Relaxed structures: P-3m1 La2O3(01-11) on P63mc MgTe(10-10)

5 cells of La2O3(01-11) on 4 of MgTe(10-10), with [10-1-1] along [1-210]; the film is strained by +3.0% and −3.7% in the plane and −0.5% along its normal. The learned potential PET-MAD placed the film on the substrate, for up to three pairs of terminations. DFT then relaxed up to 6 Å on each side of the interface, with the rest of the substrate held and the rest of the film rigid, and the same atoms of each slab alone.

The interface (70 La, 40 Mg, 105 O and 40 Te atoms), relaxed in r2SCAN+rVV10:
255
Lattice="-9.1088 0 0 -4.5544 -14.8723 0 0 0 53.76" pbc="T T F"
Te -9.111 -10.448 7.445
Te -4.556 -10.448 7.445
Te -9.111 -3.012 7.445
Te -4.556 -3.012 7.445
Mg -9.107 -7.933 8.304
Mg -4.553 -7.933 8.304
Mg -9.107 -0.497 8.304
Mg -4.553 -0.497 8.304
Mg -11.387 -11.123 8.867
Mg -6.832 -11.123 8.867
Mg -6.832 -3.687 8.867
Mg -2.278 -3.687 8.867
Te -11.383 -13.992 9.002
Te -6.829 -13.992 9.002
Te -6.829 -6.555 9.002
Te -2.275 -6.555 9.002
Te -11.386 -10.237 11.572
Te -6.832 -10.237 11.572
Te -6.832 -2.801 11.572
Te -2.277 -2.801 11.572
Mg -11.387 -7.453 11.663
Mg -6.833 -7.453 11.663
Mg -6.833 -0.017 11.663
Mg -2.279 -0.017 11.663
Te -9.109 -13.926 12.917
Te -4.554 -13.926 12.917
Mg -9.109 -11.134 12.917
Mg -4.554 -11.134 12.917
Te -9.109 -6.49 12.917
Te -4.554 -6.49 12.917
Mg -9.109 -3.698 12.917
Mg -4.554 -3.698 12.917
Mg -9.109 -14.852 15.546
Mg -4.554 -14.852 15.546
Te -9.109 -10.208 15.546
Te -4.554 -10.208 15.546
Mg -9.109 -7.416 15.546
Mg -4.554 -7.416 15.546
Te -9.109 -2.772 15.546
Te -4.554 -2.772 15.546
Te -11.386 -13.926 16.861
Te -6.832 -13.926 16.861
Mg -11.386 -11.134 16.861
Mg -6.832 -11.134 16.861
Te -6.832 -6.49 16.861
Te -2.277 -6.49 16.861
Mg -6.832 -3.698 16.861
Mg -2.277 -3.698 16.861
Mg -11.386 -14.852 19.49
Mg -6.832 -14.852 19.49
Te -11.386 -10.208 19.49
Te -6.832 -10.208 19.49
Mg -6.832 -7.416 19.49
Mg -2.277 -7.416 19.49
Te -6.832 -2.772 19.49
Te -2.277 -2.772 19.49
Te -9.123 -6.386 20.633
Mg -9.132 -11.212 20.694
Te -4.536 -6.429 20.736
Te -9.116 -13.979 20.808
Te -4.542 -13.962 20.802
Mg -4.516 -11.17 20.794
Mg -9.128 -3.609 20.927
Mg -4.555 -3.627 20.903
Te -9.143 -10.138 23.245
Mg -9.233 -7.322 23.197
Mg -4.448 -7.359 23.346
Mg -9.043 -0.127 23.419
Mg -9.191 -14.796 23.484
Te -4.434 -10.168 23.451
Te -4.752 -2.758 23.632
Te -9.346 -2.915 23.676
Mg -6.826 -11.367 23.814
Te -6.883 -6.782 24.386
Te -6.752 -13.93 24.522
Te -11.459 -13.867 24.78
Mg -11.241 -11.014 24.79
Te -2.225 -6.707 24.829
Mg -6.998 -4.059 24.779
Mg -2.675 -3.923 25.087
O -10.956 -10.366 26.584
O -7.087 -4.055 26.708
O -2.693 -3.759 27.017
O -0.865 -1.318 27.153
O -8.264 -13.14 27.292
O -4.583 -7.3 27.334
La -9.383 -3.545 27.502
La -2.997 -0.411 27.5
La -3.978 -9.508 27.578
La -6.658 -6.418 27.633
La -10.419 -12.513 27.704
La -9.37 -8.87 27.815
O -6.873 -9.204 28.007
O -9.205 -6.307 28.042
La -13.051 -14.825 28.136
O -3.988 -12.084 28.099
La -2.982 -5.957 28.132
La -5.761 -2.757 28.138
O -5.858 -0.298 28.118
La -6.754 -11.765 28.252
O -11.424 -8.255 28.706
O -6.085 -14.007 28.791
O -9.001 -10.947 28.801
O -5.042 -4.879 28.818
O -7.863 -2.23 28.786
O -3.455 -1.058 29.728
O -9.949 -3.879 29.771
O -4.425 -9.774 29.859
O -7.02 -6.755 29.915
O -10.804 -12.809 29.983
La -3.87 -12.012 30.506
La -6.619 -8.995 30.516
La -9.269 -6.161 30.488
La -5.64 -0.17 30.536
La -2.941 -3.197 30.566
O -12.991 -14.784 30.708
O -6.628 -11.724 30.682
O -2.885 -5.833 30.72
O -9.206 -8.684 30.836
O -5.668 -2.762 30.796
La -6.524 -14.453 31.047
La -9.278 -11.394 31.103
La -2.881 -8.44 31.06
La -5.587 -5.43 31.114
La -8.377 -2.524 31.064
O -8.643 -13.668 31.731
O -7.785 -4.702 31.74
O -1.447 -1.793 31.738
O -11.428 -10.626 31.752
O -5.021 -7.655 31.768
O -4.334 -12.446 32.835
O -7.067 -9.472 32.835
O -9.8 -6.497 32.835
O -3.423 -3.523 32.835
O -6.156 -0.548 32.835
La -12.872 -14.647 33.474
La -6.496 -11.673 33.474
La -9.228 -8.698 33.474
La -2.852 -5.724 33.474
La -5.585 -2.749 33.474
O -6.466 -14.34 33.759
O -9.198 -11.366 33.759
O -2.822 -8.391 33.759
O -5.555 -5.417 33.759
O -8.288 -2.442 33.759
La -9.17 -14.032 34.039
La -11.903 -11.058 34.039
La -5.527 -8.083 34.039
La -8.259 -5.109 34.039
La -1.883 -2.134 34.039
O -11.332 -13.26 34.683
O -4.956 -10.285 34.683
O -7.689 -7.311 34.683
O -10.422 -4.336 34.683
O -4.045 -1.362 34.683
O -6.894 -12.021 35.786
O -9.627 -9.047 35.786
O -3.251 -6.073 35.786
O -5.983 -3.098 35.786
O -8.716 -0.124 35.786
La -6.323 -14.223 36.425
La -9.055 -11.248 36.425
La -2.679 -8.274 36.425
La -5.412 -5.299 36.425
La -8.144 -2.325 36.425
O -9.026 -13.916 36.71
O -11.758 -10.941 36.71
O -5.382 -7.967 36.71
O -8.115 -4.992 36.71
O -1.738 -2.018 36.71
La -11.73 -13.608 36.99
La -5.354 -10.633 36.99
La -8.087 -7.659 36.99
La -1.71 -4.684 36.99
La -4.443 -1.71 36.99
O -4.783 -12.835 37.633
O -7.516 -9.861 37.633
O -10.249 -6.886 37.633
O -3.873 -3.912 37.633
O -6.605 -0.937 37.633
O -6.721 -14.572 38.736
O -9.454 -11.597 38.736
O -3.078 -8.623 38.736
O -5.81 -5.648 38.736
O -8.543 -2.674 38.736
La -8.882 -13.798 39.376
La -11.615 -10.824 39.376
La -5.239 -7.849 39.376
La -7.971 -4.875 39.376
La -1.595 -1.9 39.376
O -11.585 -13.491 39.661
O -5.209 -10.517 39.661
O -7.942 -7.542 39.661
O -1.566 -4.568 39.661
O -4.298 -1.593 39.661
La -5.181 -13.183 39.941
La -7.914 -10.209 39.941
La -10.646 -7.234 39.941
La -4.27 -4.26 39.941
La -7.003 -1.285 39.941
O -7.343 -12.411 40.584
O -10.076 -9.436 40.584
O -3.7 -6.462 40.584
O -6.432 -3.487 40.584
O -9.165 -0.513 40.584
O -9.336 -14.17 41.661
O -12.069 -11.195 41.661
O -5.693 -8.221 41.661
O -8.425 -5.246 41.661
O -2.049 -2.272 41.661
La -11.493 -13.408 42.284
La -5.117 -10.434 42.284
La -7.849 -7.459 42.284
La -1.473 -4.485 42.284
La -4.206 -1.51 42.284
O -5.082 -13.08 42.673
O -7.815 -10.106 42.673
O -10.548 -7.131 42.673
O -4.171 -4.157 42.673
O -6.904 -1.182 42.673
La -7.812 -12.782 42.911
La -10.544 -9.808 42.911
La -4.168 -6.833 42.911
La -6.901 -3.859 42.911
La -0.525 -0.885 42.911
O -9.99 -12.046 43.514
O -3.614 -9.072 43.514
O -6.346 -6.098 43.514
O -9.079 -3.123 43.514
O -2.703 -0.149 43.514
O -11.909 -13.722 44.569
O -5.533 -10.748 44.569
O -8.265 -7.773 44.569
O -1.889 -4.799 44.569
O -4.622 -1.824 44.569
La -4.949 -12.957 45.195
La -7.681 -9.982 45.195
La -10.414 -7.008 45.195
La -4.038 -4.033 45.195
La -6.771 -1.059 45.195
O -7.6 -12.647 45.368
O -10.333 -9.672 45.368
O -3.957 -6.698 45.368
O -6.689 -3.723 45.368
O -0.313 -0.749 45.368
La -10.433 -12.361 45.79
La -4.057 -9.387 45.79
La -6.789 -6.412 45.79
La -9.522 -3.438 45.79
La -3.146 -0.463 45.79
O -9.875 -14.603 46.352
O -12.608 -11.628 46.352
O -6.232 -8.654 46.352
O -8.965 -5.679 46.352
O -2.589 -2.705 46.352

The strained slab of P-3m1 La2O3(01-11) alone (70 La and 105 O atoms), relaxed in r2SCAN+rVV10:
175
Lattice="-9.1088 0 0 -4.5544 -14.8723 0 0 0 33.6" pbc="T T F"
O -8.091 -13.152 7.118
O -10.823 -10.178 7.117
O -4.447 -7.203 7.118
O -7.18 -4.229 7.118
O -0.804 -1.254 7.118
La -10.253 -12.416 7.695
La -3.877 -9.442 7.695
La -6.61 -6.467 7.695
La -9.343 -3.493 7.695
La -2.967 -0.518 7.695
O -4.002 -12.123 8.1
O -6.734 -9.149 8.099
O -9.467 -6.174 8.1
O -3.09 -3.2 8.1
O -5.823 -0.226 8.1
La -13.01 -14.79 8.279
La -6.634 -11.815 8.28
La -9.367 -8.841 8.279
La -2.99 -5.866 8.28
La -5.723 -2.892 8.279
O -6.054 -14.028 8.917
O -8.787 -11.053 8.917
O -11.52 -8.079 8.917
O -5.144 -5.105 8.916
O -7.876 -2.13 8.916
O -10.737 -12.749 9.964
O -4.361 -9.775 9.965
O -7.094 -6.8 9.964
O -9.827 -3.826 9.965
O -3.45 -0.852 9.965
La -3.806 -12.006 10.591
La -6.539 -9.032 10.591
La -9.271 -6.058 10.591
La -2.894 -3.083 10.591
La -5.628 -0.108 10.591
O -12.902 -14.69 10.816
O -6.527 -11.716 10.817
O -9.259 -8.74 10.817
O -2.883 -5.767 10.817
O -5.616 -2.792 10.817
La -6.498 -14.362 11.202
La -9.231 -11.388 11.202
La -2.855 -8.413 11.202
La -5.587 -5.438 11.202
La -8.32 -2.464 11.202
O -8.654 -13.599 11.85
O -11.387 -10.625 11.85
O -5.011 -7.651 11.85
O -7.743 -4.676 11.85
O -1.367 -1.702 11.85
O -4.298 -12.41 12.929
O -7.031 -9.436 12.929
O -9.763 -6.461 12.929
O -3.387 -3.487 12.929
O -6.12 -0.512 12.929
La -12.836 -14.611 13.568
La -6.459 -11.637 13.568
La -9.192 -8.662 13.568
La -2.816 -5.688 13.568
La -5.549 -2.713 13.568
O -6.43 -14.304 13.853
O -9.162 -11.33 13.853
O -2.786 -8.355 13.853
O -5.519 -5.381 13.853
O -8.251 -2.406 13.853
La -9.134 -13.996 14.133
La -11.867 -11.022 14.133
La -5.491 -8.048 14.133
La -8.223 -5.073 14.133
La -1.847 -2.099 14.133
O -11.296 -13.224 14.777
O -4.92 -10.25 14.777
O -7.653 -7.275 14.777
O -10.385 -4.301 14.777
O -4.009 -1.326 14.777
O -6.858 -11.986 15.88
O -9.591 -9.011 15.88
O -3.214 -6.037 15.88
O -5.947 -3.063 15.88
O -8.68 -0.088 15.88
La -6.287 -14.187 16.519
La -9.019 -11.213 16.519
La -2.643 -8.238 16.519
La -5.376 -5.264 16.519
La -8.108 -2.289 16.519
O -8.989 -13.88 16.804
O -11.722 -10.906 16.804
O -5.346 -7.931 16.804
O -8.079 -4.957 16.804
O -1.702 -1.982 16.804
La -11.694 -13.572 17.084
La -5.318 -10.598 17.084
La -8.05 -7.623 17.084
La -1.674 -4.649 17.084
La -4.407 -1.674 17.084
O -4.747 -12.8 17.728
O -7.48 -9.825 17.728
O -10.213 -6.851 17.728
O -3.836 -3.876 17.728
O -6.569 -0.902 17.728
O -6.685 -14.536 18.831
O -9.418 -11.562 18.831
O -3.042 -8.587 18.831
O -5.774 -5.613 18.831
O -8.507 -2.638 18.831
La -8.846 -13.763 19.47
La -11.579 -10.788 19.47
La -5.203 -7.814 19.47
La -7.935 -4.839 19.47
La -1.559 -1.865 19.47
O -11.549 -13.456 19.755
O -5.173 -10.481 19.755
O -7.906 -7.507 19.755
O -1.53 -4.532 19.755
O -4.262 -1.558 19.755
La -5.145 -13.148 20.035
La -7.878 -10.173 20.035
La -10.61 -7.199 20.035
La -4.234 -4.224 20.035
La -6.967 -1.25 20.035
O -7.307 -12.375 20.678
O -10.04 -9.401 20.678
O -3.663 -6.426 20.678
O -6.396 -3.452 20.678
O -9.129 -0.477 20.678
O -9.3 -14.134 21.755
O -12.033 -11.159 21.755
O -5.657 -8.185 21.755
O -8.389 -5.21 21.755
O -2.013 -2.236 21.755
La -11.457 -13.373 22.378
La -5.081 -10.398 22.378
La -7.813 -7.424 22.378
La -1.437 -4.449 22.378
La -4.17 -1.475 22.378
O -5.046 -13.044 22.767
O -7.779 -10.07 22.767
O -10.511 -7.096 22.767
O -4.135 -4.121 22.767
O -6.868 -1.147 22.767
La -7.776 -12.747 23.005
La -10.508 -9.772 23.005
La -4.132 -6.798 23.005
La -6.865 -3.823 23.005
La -0.489 -0.849 23.005
O -9.954 -12.011 23.608
O -3.578 -9.036 23.608
O -6.31 -6.062 23.608
O -9.043 -3.087 23.608
O -2.667 -0.113 23.608
O -11.873 -13.686 24.663
O -5.497 -10.712 24.663
O -8.229 -7.737 24.663
O -1.853 -4.763 24.663
O -4.586 -1.788 24.663
La -4.913 -12.921 25.289
La -7.645 -9.947 25.289
La -10.378 -6.972 25.289
La -4.002 -3.998 25.289
La -6.734 -1.023 25.289
O -7.564 -12.611 25.462
O -10.297 -9.636 25.462
O -3.921 -6.662 25.462
O -6.653 -3.688 25.462
O -0.277 -0.713 25.462
La -10.397 -12.326 25.884
La -4.021 -9.351 25.884
La -6.753 -6.377 25.884
La -9.486 -3.402 25.884
La -3.11 -0.428 25.884
O -9.839 -14.567 26.446
O -12.572 -11.592 26.446
O -6.196 -8.618 26.446
O -8.928 -5.644 26.446
O -2.552 -2.669 26.446
